Relaxed point defects in MgCuInTe3 (I-42d)

Each is one defect in a periodic cell, named by the atoms that it adds and removes. Nearby atoms may have rearranged, and its site needn't be the most stable one. Unless it was free, the lattice is the bulk crystal's, which may come from another functional.

Mg in place of one Cu atom (Cu15In16Mg17Te48, charge +1), relaxed in r2SCAN:
96
Lattice="0 12.6106 0 12.6106 6.3053 0 3.1526 -3.1526 -18.99" pbc="T T T"
Te 4.634 1.488 -17.356
Te 8.001 11.135 -17.35
Te 14.286 11.122 -17.357
Te 10.915 1.47 -17.348
Te 7.98 4.83 -17.332
Te 14.289 4.832 -17.334
Te 4.63 7.778 -17.338
Te 10.932 7.774 -17.331
In 12.559 3.184 -15.85
In 6.355 9.426 -15.852
Cu 3.121 0.051 -15.813
In 6.307 3.147 -15.816
Cu 3.185 6.259 -15.819
Cu 9.452 6.306 -15.778
In 12.606 9.463 -15.818
Cu 9.454 12.612 -15.774
Te 8.096 1.596 -14.26
Te 4.533 4.715 -14.257
Te 14.384 7.898 -14.253
Te 10.822 11.023 -14.262
Te 4.643 11.136 -14.338
Te 14.278 14.088 -14.34
Te 10.831 4.736 -14.249
Te 8.086 7.884 -14.246
In 6.361 0.059 -12.656
Cu 3.152 3.161 -12.727
Cu 9.466 3.158 -12.727
In 6.36 6.239 -12.742
In 12.559 6.373 -12.738
Mg 3.155 9.46 -12.707
Cu 9.45 9.47 -12.726
In 12.558 12.558 -12.659
Te 4.625 1.692 -11.159
Te 10.914 8.006 -11.152
Te 7.983 10.937 -11.153
Te 14.287 10.925 -11.155
Te 10.928 14.286 -11.158
Te 8.001 4.61 -11.146
Te 14.188 4.729 -11.069
Te 4.73 7.882 -11.068
Mg 6.307 3.152 -9.473
Mg 9.461 6.307 -9.478
Mg 12.609 9.455 -9.474
Mg 9.459 12.61 -9.468
Mg 3.18 0.048 -9.434
Mg 3.127 6.257 -9.433
Mg 6.353 9.48 -9.434
Mg 12.564 15.734 -9.437
Te 1.471 1.491 -7.801
Te 4.83 4.807 -7.802
Te 11.114 4.822 -7.806
Te 1.477 7.783 -7.814
Te 7.797 7.779 -7.803
Te 4.825 11.126 -7.817
Te 11.134 11.128 -7.819
Te 7.78 14.086 -7.818
In 3.151 3.148 -6.251
Cu 6.306 6.298 -6.259
Cu 12.607 6.295 -6.262
In 3.151 9.456 -6.263
In 9.468 9.456 -6.262
Cu 6.306 12.604 -6.263
Cu 12.606 12.603 -6.263
In 9.444 15.759 -6.263
Te 4.735 1.37 -4.74
Te 1.571 4.93 -4.741
Te 7.876 4.927 -4.735
Te 4.734 7.68 -4.746
Te 11.041 7.677 -4.739
Te 1.574 11.234 -4.744
Te 7.881 11.231 -4.744
Te 11.035 13.987 -4.747
In 6.3 3.152 -3.201
Cu 3.151 6.308 -3.235
Cu 9.456 6.308 -3.229
In 6.305 9.458 -3.206
In 12.611 9.455 -3.205
Cu 3.153 12.609 -3.23
Cu 9.458 12.611 -3.234
In 12.607 15.765 -3.209
Te 1.679 1.476 -1.673
Te 4.619 4.827 -1.676
Te 1.68 7.789 -1.681
Te 7.979 7.784 -1.671
Te 4.628 11.131 -1.672
Te 10.93 11.128 -1.679
Te 7.988 14.092 -1.678
Te 10.932 17.44 -1.672
Mg 3.155 3.148 -0.021
Mg 6.291 6.308 -0.026
Mg 12.612 6.305 -0.024
Mg 3.158 9.451 -0.02
Mg 9.456 9.461 -0.02
Mg 6.32 12.603 -0.029
Mg 12.613 12.61 -0.042
Mg 9.458 15.766 -0.021

In in place of one Te atom (Cu16In17Mg16Te47, charge +1), relaxed in r2SCAN:
96
Lattice="0 12.6106 0 12.6106 6.3053 0 3.1526 -3.1526 -18.99" pbc="T T T"
Mg 6.364 -0.074 -18.986
Mg 3.191 3.086 -18.971
Mg 9.444 9.444 -18.955
Te 4.617 7.626 -17.473
Te 4.693 1.401 -17.257
Te 10.917 1.428 -17.326
Te 14.325 4.742 -17.307
Te 8.002 4.793 -17.333
Te 10.963 7.746 -17.316
Te 14.3 11.079 -17.333
Te 7.926 11.051 -17.244
Cu 2.893 0.186 -15.903
In 12.54 3.135 -15.795
Cu 3.188 6.253 -15.816
Cu 9.444 6.307 -15.781
In 6.075 9.352 -15.814
In 12.604 9.456 -15.8
Cu 9.414 12.597 -15.76
In 6.363 3.149 -15.746
Te 8.053 7.909 -14.3
Te 14.377 14.148 -14.338
Te 8.064 1.542 -14.188
Te 4.56 4.73 -14.245
Te 10.81 4.735 -14.247
Te 14.396 7.927 -14.151
Te 10.843 11.031 -14.248
In 4.37 11.062 -14.241
Cu 3.21 3.209 -12.663
Cu 9.438 3.16 -12.716
In 6.356 6.308 -12.735
In 12.553 6.329 -12.698
Cu 9.42 9.467 -12.74
In 12.598 12.609 -12.684
In 6.09 0.112 -12.644
Cu 2.897 9.274 -12.592
Te 8.007 4.67 -11.152
Te 14.345 4.727 -11.185
Te 10.922 8.036 -11.171
Te 4.685 8.057 -11.225
Te 7.939 11.003 -11.236
Te 14.298 10.986 -11.156
Te 10.961 14.325 -11.168
Te 4.638 1.852 -10.991
Mg 9.481 6.341 -9.481
Mg 3.182 6.373 -9.516
Mg 6.365 9.523 -9.502
Mg 12.626 9.488 -9.491
Mg 9.441 12.625 -9.53
Mg 12.656 15.781 -9.505
Mg 3.212 0.081 -9.427
Mg 6.377 3.258 -9.393
Te 11.121 11.149 -7.853
Te 1.454 1.49 -7.815
Te 11.158 4.831 -7.846
Te 4.821 4.902 -7.807
Te 1.495 7.806 -7.834
Te 7.786 7.806 -7.835
Te 4.846 11.132 -7.817
Te 7.807 14.099 -7.816
In 3.16 3.166 -6.306
Cu 6.323 6.339 -6.252
Cu 12.61 6.293 -6.256
In 3.172 9.462 -6.268
In 9.471 9.468 -6.292
Cu 6.326 12.61 -6.264
Cu 12.606 12.613 -6.293
In 9.487 15.764 -6.283
Te 4.734 1.385 -4.768
Te 1.57 4.924 -4.77
Te 7.887 4.924 -4.757
Te 4.745 7.691 -4.723
Te 11.03 7.68 -4.75
Te 1.578 11.223 -4.734
Te 7.902 11.234 -4.74
Te 11.048 13.984 -4.742
In 6.317 3.141 -3.212
Cu 3.158 6.279 -3.248
Cu 9.448 6.308 -3.236
In 6.332 9.465 -3.194
In 12.619 9.45 -3.222
Cu 3.164 12.614 -3.24
Cu 9.472 12.612 -3.216
In 12.621 15.744 -3.189
Te 1.684 1.476 -1.677
Te 4.622 4.799 -1.671
Te 1.677 7.72 -1.679
Te 4.646 11.135 -1.675
Te 10.954 11.117 -1.659
Te 7.97 14.067 -1.65
Te 10.909 17.418 -1.683
Te 7.998 7.773 -1.647
Mg 3.215 9.375 -0.083
Mg 0.04 12.538 -0.066
Mg 6.313 6.267 -0.02
Mg 9.494 9.442 -0.005
Mg 9.471 15.728 -0.006

In in place of one Te atom (Cu16In17Mg16Te47, charge +3), relaxed in r2SCAN:
96
Lattice="0 12.6106 0 12.6106 6.3053 0 3.1526 -3.1526 -18.99" pbc="T T T"
Te 10.902 1.434 -17.384
Te 4.609 7.735 -17.371
Te 14.308 11.091 -17.362
Te 4.654 1.397 -17.312
Te 14.26 4.716 -17.336
Te 7.969 4.819 -17.338
Te 10.936 7.75 -17.315
Te 7.969 11.104 -17.315
Cu 2.839 0.202 -15.983
In 6.334 9.357 -15.867
In 12.46 3.12 -15.809
In 6.264 3.18 -15.818
Cu 3.161 6.263 -15.828
Cu 9.43 6.295 -15.782
In 12.618 9.454 -15.846
Cu 9.497 12.546 -15.81
In 3.761 10.729 -14.58
Te 8.136 1.592 -14.35
Te 14.301 14.115 -14.355
Te 4.525 4.743 -14.259
Te 10.869 11.012 -14.26
Te 10.784 4.738 -14.23
Te 8.078 7.882 -14.232
Te 14.37 7.897 -14.184
Cu 9.424 3.133 -12.716
Cu 3.177 3.198 -12.723
In 6.314 6.274 -12.7
In 12.54 6.319 -12.691
Cu 9.499 9.447 -12.742
Cu 2.83 9.2 -12.587
In 12.583 12.553 -12.625
In 6.753 0.441 -12.274
Te 7.964 4.613 -11.152
Te 14.305 4.679 -11.198
Te 4.644 8.027 -11.221
Te 10.939 14.299 -11.164
Te 4.611 1.728 -11.134
Te 10.925 7.994 -11.139
Te 8.053 10.908 -11.136
Te 14.315 10.928 -11.143
Mg 3.164 6.343 -9.484
Mg 9.452 6.292 -9.473
Mg 12.633 9.443 -9.464
Mg 6.292 9.477 -9.461
Mg 12.626 15.76 -9.48
Mg 3.199 -0.017 -9.428
Mg 6.299 3.209 -9.402
Mg 9.536 12.609 -9.414
Te 1.491 1.458 -7.83
Te 11.145 4.824 -7.842
Te 4.803 4.865 -7.807
Te 1.476 7.789 -7.829
Te 7.768 7.781 -7.848
Te 4.848 11.121 -7.796
Te 11.169 11.1 -7.798
Te 7.792 14.085 -7.84
In 3.147 3.152 -6.281
Cu 6.314 6.311 -6.262
Cu 12.614 6.289 -6.276
In 3.151 9.444 -6.264
In 9.452 9.439 -6.287
Cu 6.334 12.616 -6.262
Cu 12.623 12.608 -6.263
In 9.47 15.761 -6.288
Te 4.738 1.376 -4.77
Te 7.885 4.925 -4.763
Te 11.032 7.663 -4.766
Te 1.572 11.225 -4.752
Te 7.898 11.228 -4.752
Te 11.034 13.98 -4.755
Te 1.576 4.925 -4.747
Te 4.736 7.676 -4.743
Cu 3.164 12.604 -3.265
In 6.313 3.143 -3.23
Cu 3.155 6.3 -3.237
Cu 9.455 6.3 -3.249
In 12.602 9.443 -3.245
In 6.317 9.456 -3.223
Cu 9.469 12.604 -3.235
In 12.61 15.749 -3.226
Te 1.678 1.466 -1.709
Te 4.622 4.809 -1.687
Te 1.671 7.766 -1.678
Te 7.993 7.773 -1.676
Te 4.632 11.133 -1.691
Te 10.944 11.114 -1.681
Te 7.977 14.07 -1.677
Te 10.915 17.414 -1.695
Mg 3.174 3.101 -0.064
Mg 6.287 6.301 -0.056
Mg 3.184 9.429 -0.075
Mg 9.444 9.477 -0.052
Mg 0.028 12.557 -0.109
Mg 0.022 6.254 -0.038
Mg 6.317 12.573 -0.032
Mg 9.478 15.725 -0.043

In in place of one Te atom (Cu16In17Mg16Te47, charge -1), relaxed in r2SCAN:
96
Lattice="0 12.6106 0 12.6106 6.3053 0 3.1526 -3.1526 -18.99" pbc="T T T"
Mg 6.36 -0.076 -18.959
Mg 9.457 9.452 -18.977
Mg 3.201 3.074 -18.947
Te 10.957 1.431 -17.353
Te 14.248 4.739 -17.416
Te 7.99 4.784 -17.351
Te 4.698 7.728 -17.37
Te 10.963 7.748 -17.353
Te 7.993 11.071 -17.314
Te 14.304 11.088 -17.341
Te 4.665 1.376 -17.246
Cu 2.776 0.178 -15.949
In 12.581 3.117 -15.793
Cu 3.215 6.272 -15.836
Cu 9.473 6.274 -15.807
In 12.561 9.486 -15.802
Cu 9.418 12.622 -15.796
In 6.367 3.118 -15.732
In 6.108 9.633 -15.556
Te 4.556 4.723 -14.254
Te 10.85 4.722 -14.255
Te 8.112 7.872 -14.321
Te 10.776 11.02 -14.263
Te 14.335 14.08 -14.301
Te 8.11 1.57 -14.207
Te 14.34 7.967 -14.193
In 3.929 11.024 -14.248
In 6.104 12.436 -12.951
In 6.372 6.328 -12.778
Cu 3.224 3.172 -12.668
Cu 9.463 3.174 -12.716
In 12.586 6.311 -12.701
Cu 9.421 9.421 -12.728
In 12.549 12.56 -12.702
Cu 2.775 9.28 -12.555
Te 4.665 8.069 -11.265
Te 7.983 4.654 -11.156
Te 10.947 8.002 -11.154
Te 7.985 10.975 -11.204
Te 14.295 10.959 -11.166
Te 10.942 14.298 -11.159
Te 4.69 1.718 -11.122
Te 14.23 4.685 -11.065
Mg 3.194 6.369 -9.571
Mg 6.363 9.51 -9.551
Mg 3.226 0.082 -9.495
Mg 6.306 3.18 -9.491
Mg 9.466 6.32 -9.505
Mg 12.64 9.462 -9.497
Mg 9.438 12.592 -9.536
Mg 12.574 15.744 -9.451
Te 1.479 1.469 -7.817
Te 11.113 4.827 -7.808
Te 4.826 4.874 -7.846
Te 1.503 7.776 -7.847
Te 7.771 7.789 -7.846
Te 4.847 11.125 -7.84
Te 11.138 11.135 -7.848
Te 7.789 14.09 -7.84
In 3.169 3.161 -6.323
Cu 6.313 6.307 -6.273
Cu 12.618 6.288 -6.259
In 3.17 9.457 -6.307
In 9.465 9.452 -6.319
Cu 6.326 12.598 -6.28
Cu 12.635 12.59 -6.297
In 9.449 15.742 -6.281
Te 4.74 1.379 -4.773
Te 1.59 4.91 -4.758
Te 4.736 7.685 -4.751
Te 11.032 7.68 -4.758
Te 7.901 11.216 -4.756
Te 11.062 13.974 -4.766
Te 7.871 4.907 -4.749
Te 1.585 11.205 -4.746
In 6.308 3.129 -3.193
Cu 3.169 6.287 -3.242
Cu 9.455 6.297 -3.246
In 12.63 9.434 -3.211
In 6.308 9.459 -3.211
Cu 3.171 12.603 -3.244
Cu 9.489 12.596 -3.243
In 12.628 15.727 -3.192
Te 1.693 1.461 -1.675
Te 4.618 4.798 -1.667
Te 1.686 7.724 -1.666
Te 7.971 7.763 -1.687
Te 4.64 11.12 -1.678
Te 10.966 11.118 -1.673
Te 8.002 14.058 -1.682
Te 10.939 17.423 -1.695
Mg 9.456 9.442 -0.052
Mg 6.316 6.264 -0.006
Mg 3.162 9.423 -0.016
Mg 0.078 12.502 -0.017
Mg 9.494 15.73 -0.022

In in place of one Te atom (Cu16In17Mg16Te47, charge -3), relaxed in r2SCAN:
96
Lattice="0 12.6106 0 12.6106 6.3053 0 3.1526 -3.1526 -18.99" pbc="T T T"
Mg 6.342 -0.034 -18.977
Mg 9.472 3.128 -18.978
Mg 3.151 3.173 -18.959
Mg 6.291 6.281 -18.983
Mg 3.213 9.375 -18.982
Mg 9.446 9.471 -18.971
Te 4.651 1.485 -17.364
Te 14.253 4.794 -17.446
Te 4.684 7.748 -17.359
Te 10.938 7.771 -17.354
Te 7.971 11.106 -17.361
Te 10.968 1.467 -17.33
Te 7.981 4.796 -17.345
Te 14.266 11.131 -17.305
Cu 3 0.098 -15.946
In 12.668 3.131 -15.78
Cu 3.178 6.332 -15.792
Cu 9.481 6.273 -15.793
Cu 9.37 12.661 -15.826
In 6.331 3.116 -15.745
In 12.508 9.513 -15.714
In 6.077 9.692 -15.499
Te 4.524 4.72 -14.255
Te 10.891 4.72 -14.262
Te 8.081 7.835 -14.301
Te 14.381 7.915 -14.304
Te 10.618 11.017 -14.257
In 3.918 -1.569 -14.248
Te 8.073 1.586 -14.21
Te 14.399 14.16 -14.196
In 6.087 12.347 -12.964
In 6.355 6.288 -12.755
In 12.536 12.522 -12.803
Cu 3.183 3.118 -12.717
Cu 9.492 3.159 -12.745
In 12.667 6.302 -12.727
Cu 9.369 9.375 -12.695
Cu 3.043 9.343 -12.551
Te 8.007 4.615 -11.154
Te 10.968 7.97 -11.179
Te 14.286 10.918 -11.181
Te 10.955 14.28 -11.173
Te 4.691 1.707 -11.144
Te 14.272 4.651 -11.072
Te 4.687 7.943 -11.142
Te 8.002 10.938 -11.134
Mg 3.218 0.076 -9.526
Mg 6.295 3.167 -9.507
Mg 3.169 6.273 -9.543
Mg 9.481 6.302 -9.525
Mg 12.642 9.446 -9.519
Mg 6.361 9.47 -9.529
Mg 9.465 12.599 -9.54
Mg 12.582 15.747 -9.502
Te 1.488 7.766 -7.864
Te 4.856 11.134 -7.852
Te 11.164 11.134 -7.85
Te 1.473 1.45 -7.826
Te 4.834 4.844 -7.815
Te 11.136 4.822 -7.817
Te 7.783 7.754 -7.836
Te 7.784 14.079 -7.843
In 3.165 3.132 -6.309
Cu 6.315 6.298 -6.259
Cu 12.616 6.295 -6.258
In 9.473 9.447 -6.336
In 3.159 9.461 -6.345
Cu 6.328 12.593 -6.276
Cu 12.637 12.595 -6.289
In 9.451 15.746 -6.307
Te 4.718 7.687 -4.771
Te 11.035 7.683 -4.75
Te 1.591 11.213 -4.758
Te 7.902 11.208 -4.756
Te 11.053 13.975 -4.77
Te 4.752 1.356 -4.747
Te 1.577 4.901 -4.749
Te 7.876 4.901 -4.742
In 6.309 3.13 -3.185
Cu 3.154 6.296 -3.248
Cu 9.448 6.304 -3.24
In 6.284 9.461 -3.213
In 12.611 9.45 -3.193
Cu 3.161 12.601 -3.233
Cu 9.48 12.6 -3.245
In 12.616 15.749 -3.203
Te 1.683 1.47 -1.679
Te 4.631 4.823 -1.68
Te 1.678 7.754 -1.687
Te 7.961 7.778 -1.693
Te 4.625 11.124 -1.664
Te 10.945 11.136 -1.66
Te 8.009 14.068 -1.676
Te 10.932 17.438 -1.689
Mg 9.427 9.46 -0.03
Mg 9.484 15.752 0.002

In in place of one Te atom (Cu16In17Mg16Te47, charge -2, atomic moments summing to 0.5 μB), relaxed in r2SCAN:
96
Lattice="0 12.6106 0 12.6106 6.3053 0 3.1526 -3.1526 -18.99" pbc="T T T"
Mg 6.351 -0.055 -18.964
Mg 3.18 3.124 -18.957
Mg 9.469 3.12 -18.986
Mg 3.214 9.365 -18.985
Mg 9.456 9.459 -18.976
Te 14.245 4.772 -17.427
Te 4.686 7.733 -17.363
Te 4.658 1.438 -17.316
Te 10.963 1.449 -17.343
Te 7.987 4.794 -17.346
Te 10.951 7.761 -17.349
Te 7.986 11.085 -17.343
Te 14.282 11.104 -17.323
Cu 2.916 0.117 -15.929
In 12.63 3.123 -15.784
Cu 3.192 6.295 -15.812
Cu 9.479 6.273 -15.795
In 12.533 9.501 -15.756
Cu 9.383 12.65 -15.814
In 6.344 3.116 -15.745
In 6.089 9.668 -15.532
Te 4.539 4.718 -14.251
Te 10.875 4.723 -14.256
Te 8.094 7.851 -14.312
Te 14.358 7.944 -14.263
Te 10.694 11.031 -14.258
In 3.938 -1.574 -14.247
Te 8.093 1.587 -14.207
Te 14.36 14.111 -14.242
In 6.1 12.386 -12.96
In 6.353 6.316 -12.764
Cu 3.189 3.142 -12.693
Cu 9.477 3.174 -12.726
In 12.637 6.309 -12.717
Cu 9.393 9.4 -12.715
In 12.537 12.551 -12.744
Cu 2.923 9.332 -12.577
Te 7.988 4.639 -11.157
Te 4.664 7.994 -11.193
Te 10.962 7.987 -11.172
Te 14.28 10.943 -11.175
Te 7.998 10.958 -11.164
Te 10.947 14.292 -11.162
Te 4.684 1.714 -11.136
Te 14.244 4.662 -11.069
Mg 3.18 6.318 -9.552
Mg 3.217 0.072 -9.522
Mg 6.298 3.171 -9.503
Mg 9.474 6.314 -9.521
Mg 6.359 9.484 -9.545
Mg 12.639 9.454 -9.507
Mg 9.453 12.597 -9.531
Mg 12.579 15.751 -9.472
Te 1.495 7.772 -7.852
Te 4.847 11.127 -7.85
Te 1.482 1.462 -7.823
Te 4.826 4.85 -7.826
Te 11.117 4.824 -7.809
Te 7.782 7.774 -7.839
Te 11.151 11.132 -7.843
Te 7.786 14.088 -7.839
In 3.167 3.142 -6.313
Cu 6.315 6.301 -6.269
Cu 12.618 6.292 -6.261
In 9.469 9.449 -6.322
In 3.164 9.459 -6.324
Cu 6.325 12.594 -6.284
Cu 12.639 12.591 -6.289
In 9.449 15.743 -6.288
Te 4.745 1.368 -4.762
Te 1.59 4.902 -4.755
Te 4.73 7.688 -4.767
Te 11.035 7.682 -4.753
Te 1.588 11.211 -4.753
Te 7.9 11.213 -4.758
Te 11.062 13.977 -4.768
Te 7.874 4.905 -4.745
In 6.309 3.129 -3.188
Cu 3.172 6.288 -3.249
Cu 9.454 6.298 -3.242
In 12.625 9.44 -3.198
In 6.297 9.458 -3.213
Cu 3.167 12.603 -3.237
Cu 9.488 12.596 -3.248
In 12.626 15.738 -3.197
Te 1.688 1.461 -1.672
Te 4.626 4.808 -1.673
Te 1.687 7.739 -1.685
Te 7.966 7.77 -1.691
Te 4.633 11.12 -1.674
Te 10.955 11.126 -1.669
Te 8.007 14.06 -1.683
Te 10.939 17.427 -1.693
Mg 3.148 9.428 -0.005
Mg 9.442 9.45 -0.038
Mg 9.489 15.739 -0.011

In in place of one Cu atom (Cu15In17Mg16Te48, charge +2), loosely relaxed in r2SCAN:
96
Lattice="0 12.6106 0 12.6106 6.3053 0 3.1526 -3.1526 -18.99" pbc="T T T"
Te 14.293 4.834 -17.351
Te 4.623 7.771 -17.353
Te 14.286 11.132 -17.351
Te 4.627 1.475 -17.348
Te 10.915 1.465 -17.346
Te 7.982 4.831 -17.335
Te 10.931 7.775 -17.336
Te 7.998 11.141 -17.346
In 12.534 3.224 -15.893
In 6.379 9.384 -15.892
Cu 3.093 0.052 -15.819
In 6.31 3.144 -15.836
Cu 3.207 6.249 -15.825
Cu 9.452 6.307 -15.787
In 12.603 9.463 -15.835
Cu 9.454 12.612 -15.777
Te 4.65 11.148 -14.359
Te 14.269 14.073 -14.363
Te 8.088 1.591 -14.267
Te 4.535 4.705 -14.258
Te 14.384 7.908 -14.256
Te 10.827 11.026 -14.268
Te 10.814 4.728 -14.25
Te 8.104 7.89 -14.246
In 6.389 6.211 -12.779
In 12.529 6.403 -12.778
Cu 3.153 3.16 -12.728
Cu 9.445 3.152 -12.727
In 3.153 9.458 -12.714
Cu 9.47 9.473 -12.724
In 6.383 0.083 -12.614
In 12.536 12.531 -12.617
Te 4.619 1.699 -11.156
Te 7.995 10.931 -11.154
Te 14.296 10.918 -11.152
Te 10.917 14.291 -11.161
Te 7.999 4.611 -11.141
Te 14.171 4.745 -11.058
Te 4.749 7.868 -11.06
Te 10.915 8.003 -11.143
Mg 6.307 3.153 -9.46
Mg 9.458 6.307 -9.467
Mg 12.61 9.455 -9.461
Mg 9.459 12.61 -9.451
Mg 3.215 0.064 -9.4
Mg 3.096 6.244 -9.401
Mg 6.373 9.515 -9.403
Mg 12.541 15.703 -9.407
Te 1.47 1.484 -7.802
Te 4.832 4.815 -7.803
Te 11.118 4.828 -7.806
Te 1.476 7.789 -7.801
Te 7.791 7.778 -7.804
Te 4.828 11.125 -7.797
Te 11.134 11.126 -7.816
Te 7.78 14.089 -7.817
Cu 6.306 6.299 -6.254
Cu 12.608 6.296 -6.255
In 9.465 9.457 -6.256
Cu 6.316 12.609 -6.255
Cu 12.603 12.602 -6.257
In 9.446 15.759 -6.256
In 3.151 3.149 -6.245
In 3.152 9.456 -6.239
Te 4.737 1.369 -4.741
Te 1.571 4.932 -4.741
Te 7.878 4.931 -4.737
Te 4.736 7.677 -4.74
Te 11.039 7.676 -4.74
Te 1.572 11.236 -4.737
Te 7.884 11.232 -4.739
Te 11.034 13.985 -4.746
In 6.303 3.152 -3.204
Cu 3.152 6.306 -3.233
Cu 9.455 6.309 -3.231
In 6.308 9.459 -3.204
In 12.609 9.459 -3.207
Cu 3.155 12.61 -3.231
Cu 9.458 12.614 -3.233
In 12.605 15.761 -3.208
Te 1.68 1.478 -1.678
Te 4.621 4.825 -1.675
Te 1.677 7.783 -1.681
Te 7.982 7.782 -1.672
Te 4.629 11.133 -1.674
Te 10.932 11.135 -1.678
Te 7.986 14.092 -1.677
Te 10.93 17.44 -1.677
Mg 3.152 3.148 -0.033
Mg 6.294 6.308 -0.036
Mg 12.612 6.305 -0.048
Mg 3.163 9.444 -0.04
Mg 9.451 9.469 -0.037
Mg 6.317 12.606 -0.037
Mg 12.612 12.61 -0.039
Mg 9.459 15.767 -0.034

In in place of one Cu atom (Cu15In17Mg16Te48, charge +1, atomic moments summing to 0.6 μB), relaxed in r2SCAN:
96
Lattice="0 12.6106 0 12.6106 6.3053 0 3.1526 -3.1526 -18.99" pbc="T T T"
Te 4.639 1.501 -17.377
Te 10.893 1.47 -17.384
Te 8.01 11.137 -17.375
Te 14.283 11.115 -17.369
Te 7.978 4.844 -17.344
Te 14.289 4.83 -17.337
Te 4.62 7.782 -17.335
Te 10.937 7.768 -17.343
In 12.526 3.188 -15.887
In 6.368 9.429 -15.876
Cu 3.111 0.074 -15.837
In 6.308 3.158 -15.829
Cu 3.181 6.247 -15.828
Cu 9.451 6.313 -15.785
In 12.6 9.461 -15.828
Cu 9.452 12.616 -15.79
Te 4.744 11.254 -14.414
Te 14.161 13.992 -14.41
Te 8.132 1.631 -14.281
Te 4.531 4.715 -14.257
Te 10.834 4.747 -14.253
Te 8.071 7.876 -14.25
Te 14.383 7.908 -14.257
Te 10.779 10.99 -14.283
Cu 3.159 3.158 -12.728
Cu 9.494 3.161 -12.725
In 6.378 6.205 -12.739
In 12.547 6.399 -12.744
In 3.178 9.448 -12.704
Cu 9.425 9.456 -12.726
In 12.507 12.495 -12.654
In 6.413 0.113 -12.65
Te 4.634 1.703 -11.156
Te 7.988 10.947 -11.155
Te 14.287 10.91 -11.155
Te 10.927 14.273 -11.159
Te 8.023 4.592 -11.143
Te 10.896 8.018 -11.15
Te 14.104 4.822 -10.973
Te 4.836 7.77 -10.946
Mg 6.309 3.162 -9.469
Mg 9.461 6.306 -9.478
Mg 12.611 9.442 -9.471
Mg 9.459 12.611 -9.459
Mg 3.204 0.08 -9.407
Mg 3.107 6.219 -9.399
Mg 6.391 9.498 -9.404
Mg 12.535 15.72 -9.416
Te 1.474 1.495 -7.785
Te 4.834 4.798 -7.783
Te 11.105 4.822 -7.795
Te 1.472 7.783 -7.808
Te 7.812 7.777 -7.788
Te 4.831 11.125 -7.809
Te 11.137 11.124 -7.82
Te 7.775 14.088 -7.817
Cu 6.309 6.299 -6.254
Cu 12.605 6.294 -6.257
In 3.15 9.456 -6.263
In 9.479 9.454 -6.255
Cu 6.311 12.606 -6.257
Cu 12.598 12.602 -6.261
In 9.434 15.762 -6.258
In 3.153 3.148 -6.234
Te 4.74 1.364 -4.731
Te 1.564 4.935 -4.736
Te 7.87 4.928 -4.725
Te 4.733 7.68 -4.746
Te 11.048 7.675 -4.731
Te 1.572 11.233 -4.741
Te 7.886 11.232 -4.744
Te 11.03 13.986 -4.748
In 6.302 3.148 -3.196
Cu 3.145 6.312 -3.238
Cu 9.457 6.307 -3.227
In 6.306 9.461 -3.207
In 12.616 9.454 -3.201
Cu 3.155 12.605 -3.228
Cu 9.462 12.608 -3.234
In 12.605 15.762 -3.21
Te 1.68 1.472 -1.672
Te 4.609 4.825 -1.686
Te 1.679 7.794 -1.68
Te 7.98 7.784 -1.674
Te 4.629 11.131 -1.669
Te 10.932 11.124 -1.68
Te 7.997 14.091 -1.68
Te 10.935 17.44 -1.673
Mg 12.611 12.612 -0.053
Mg 3.153 3.147 -0.029
Mg 6.274 6.316 -0.046
Mg 12.61 6.306 -0.026
Mg 3.148 9.461 -0.022
Mg 9.461 9.458 -0.026
Mg 6.331 12.601 -0.038
Mg 9.461 15.767 -0.026
